Relaxed structures from a DFT study of Mg on Pt's site at the coherent twin boundary on (111) in Pt (Fm-3m)

They can include metastable forms and reference structures, such as a clean host or a free molecule. Learned potentials proposed many of the starting structures, and made any amorphous part.

A guest at one site (MgPt191), relaxed in r2SCAN:
192
Lattice="8.3613 -4.8274 0 0 9.6548 0 0 0 36.4897" pbc="T T T"
Pt 5.564 -3.212 2.232
Pt 1.381 -0.797 2.213
Pt 4.167 -0.794 2.233
Pt 6.965 -0.822 2.233
Pt 0 1.594 2.213
Pt 2.797 1.615 2.232
Pt 5.59 1.616 2.233
Pt 1.396 4.006 2.233
Pt 4.194 4.033 2.233
Pt 6.981 4.03 2.213
Pt 0 6.425 2.232
Pt 2.771 6.443 2.233
Pt 6.969 -4.023 4.491
Pt 2.798 -1.616 4.523
Pt 5.576 -1.609 4.511
Pt 1.393 0.804 4.491
Pt 4.18 0.803 4.511
Pt 6.967 0.806 4.511
Pt 0 3.231 4.523
Pt 2.785 3.218 4.511
Pt 5.563 3.212 4.523
Pt 1.394 5.633 4.511
Pt 4.181 5.631 4.511
Pt 0 8.047 4.491
Pt 4.188 -2.418 6.791
Pt 6.971 -2.415 6.78
Pt 0 0 6.767
Pt 2.784 -0.002 6.78
Pt 5.574 0 6.784
Pt 1.391 2.412 6.78
Pt 4.173 2.41 6.791
Pt 6.967 2.417 6.78
Pt 0 4.836 6.791
Pt 2.787 4.827 6.784
Pt 5.577 4.826 6.78
Pt 1.394 7.244 6.78
Pt 5.572 -3.217 9.083
Pt 1.393 -0.804 9.08
Pt 4.181 -0.804 9.087
Pt 6.967 -0.805 9.087
Pt 0 1.609 9.08
Pt 2.789 1.61 9.083
Pt 5.575 1.609 9.087
Pt 1.394 4.022 9.087
Pt 4.181 4.023 9.087
Pt 6.968 4.023 9.08
Pt 0 6.435 9.083
Pt 2.787 6.436 9.087
Pt 4.18 -2.413 11.388
Pt 6.968 -2.415 11.384
Pt 0 0 11.382
Pt 2.786 0 11.384
Pt 5.574 0 11.388
Pt 1.393 2.413 11.384
Pt 4.181 2.414 11.388
Pt 6.969 2.414 11.384
Pt 0 4.827 11.388
Pt 2.787 4.827 11.388
Pt 5.575 4.828 11.384
Pt 1.393 7.242 11.384
Pt 6.968 -4.023 13.655
Pt 2.787 -1.609 13.657
Pt 5.575 -1.609 13.658
Pt 1.393 0.804 13.655
Pt 4.18 0.804 13.658
Pt 6.968 0.805 13.658
Pt 0 3.218 13.657
Pt 2.786 3.218 13.658
Pt 5.574 3.218 13.657
Pt 1.394 5.633 13.658
Pt 4.181 5.632 13.658
Pt 0 8.046 13.655
Pt 5.574 -3.218 15.931
Pt 1.394 -0.805 15.931
Pt 4.181 -0.805 15.932
Pt 6.968 -0.805 15.932
Pt 0 1.609 15.931
Pt 2.787 1.609 15.931
Pt 5.574 1.609 15.932
Pt 1.394 4.023 15.932
Pt 4.181 4.023 15.932
Pt 6.968 4.023 15.931
Pt 0 6.437 15.931
Pt 2.787 6.437 15.932
Pt 4.181 -2.414 18.208
Pt 6.968 -2.414 18.208
Pt 0 0 18.208
Pt 2.787 0 18.208
Pt 5.574 0 18.208
Pt 1.393 2.413 18.208
Pt 4.181 2.414 18.208
Pt 6.968 2.414 18.208
Pt 0 4.827 18.208
Pt 2.787 4.827 18.208
Pt 5.575 4.827 18.208
Pt 1.393 7.241 18.208
Pt 6.968 -4.023 20.485
Pt 2.787 -1.609 20.484
Pt 5.574 -1.609 20.484
Pt 1.394 0.805 20.485
Pt 4.181 0.805 20.484
Pt 6.968 0.805 20.484
Pt 0 3.218 20.484
Pt 2.787 3.218 20.484
Pt 5.574 3.218 20.484
Pt 1.394 5.632 20.484
Pt 4.181 5.632 20.484
Pt 0 8.046 20.485
Pt 5.574 -3.218 22.758
Pt 1.393 -0.804 22.76
Pt 4.18 -0.804 22.758
Pt 6.968 -0.805 22.758
Pt 0 1.609 22.76
Pt 2.787 1.609 22.758
Pt 5.575 1.609 22.758
Pt 1.394 4.022 22.758
Pt 4.181 4.023 22.758
Pt 6.968 4.023 22.76
Pt 0 6.437 22.758
Pt 2.786 6.437 22.758
Pt 4.181 -2.414 25.028
Pt 6.969 -2.414 25.031
Pt 0 0 25.033
Pt 2.786 0 25.031
Pt 5.574 0 25.027
Pt 1.393 2.413 25.031
Pt 4.18 2.413 25.028
Pt 6.968 2.415 25.031
Pt 0 4.828 25.028
Pt 2.787 4.827 25.027
Pt 5.575 4.827 25.031
Pt 1.393 7.242 25.031
Pt 6.968 -4.023 27.335
Pt 2.789 -1.61 27.332
Pt 5.575 -1.609 27.328
Pt 1.393 0.804 27.335
Pt 4.181 0.804 27.328
Pt 6.967 0.805 27.328
Pt 0 3.22 27.332
Pt 2.787 3.218 27.328
Pt 5.572 3.217 27.332
Pt 1.394 5.632 27.328
Pt 4.181 5.631 27.328
Pt 0 8.046 27.335
Pt 4.173 -2.41 29.624
Pt 6.967 -2.417 29.635
Pt 0 0 29.648
Pt 2.784 0.002 29.635
Pt 5.574 0 29.631
Pt 1.394 2.41 29.635
Pt 4.188 2.418 29.624
Pt 6.971 2.415 29.635
Pt 0 4.819 29.624
Pt 2.787 4.827 29.631
Pt 5.577 4.829 29.635
Pt 1.391 7.243 29.635
Pt 5.563 -3.212 31.893
Pt 1.393 -0.804 31.925
Pt 4.18 -0.803 31.905
Pt 6.967 -0.806 31.905
Pt 0 1.608 31.925
Pt 2.798 1.616 31.893
Pt 5.576 1.609 31.905
Pt 1.394 4.021 31.905
Pt 4.181 4.024 31.905
Pt 6.969 4.023 31.925
Pt 0 6.424 31.893
Pt 2.785 6.436 31.905
Pt 6.981 -4.03 34.203
Pt 2.797 -1.615 34.184
Pt 5.59 -1.616 34.183
Pt 1.381 0.797 34.203
Pt 4.167 0.794 34.183
Pt 6.965 0.822 34.183
Pt 0 3.23 34.184
Pt 2.771 3.212 34.183
Pt 5.564 3.212 34.184
Pt 1.396 5.649 34.183
Pt 4.194 5.621 34.183
Pt 0 8.061 34.203
Pt 4.181 -2.414 36.453
Pt 6.979 -2.434 36.453
Mg 0 0 36.453
Pt 2.764 0 36.453
Pt 5.574 0 36.453
Pt 1.382 2.393 36.453
Pt 4.181 2.414 36.453
Pt 6.979 2.434 36.453
Pt 0 4.827 36.453
Pt 2.787 4.827 36.453
Pt 5.598 4.827 36.453
Pt 1.382 7.261 36.453
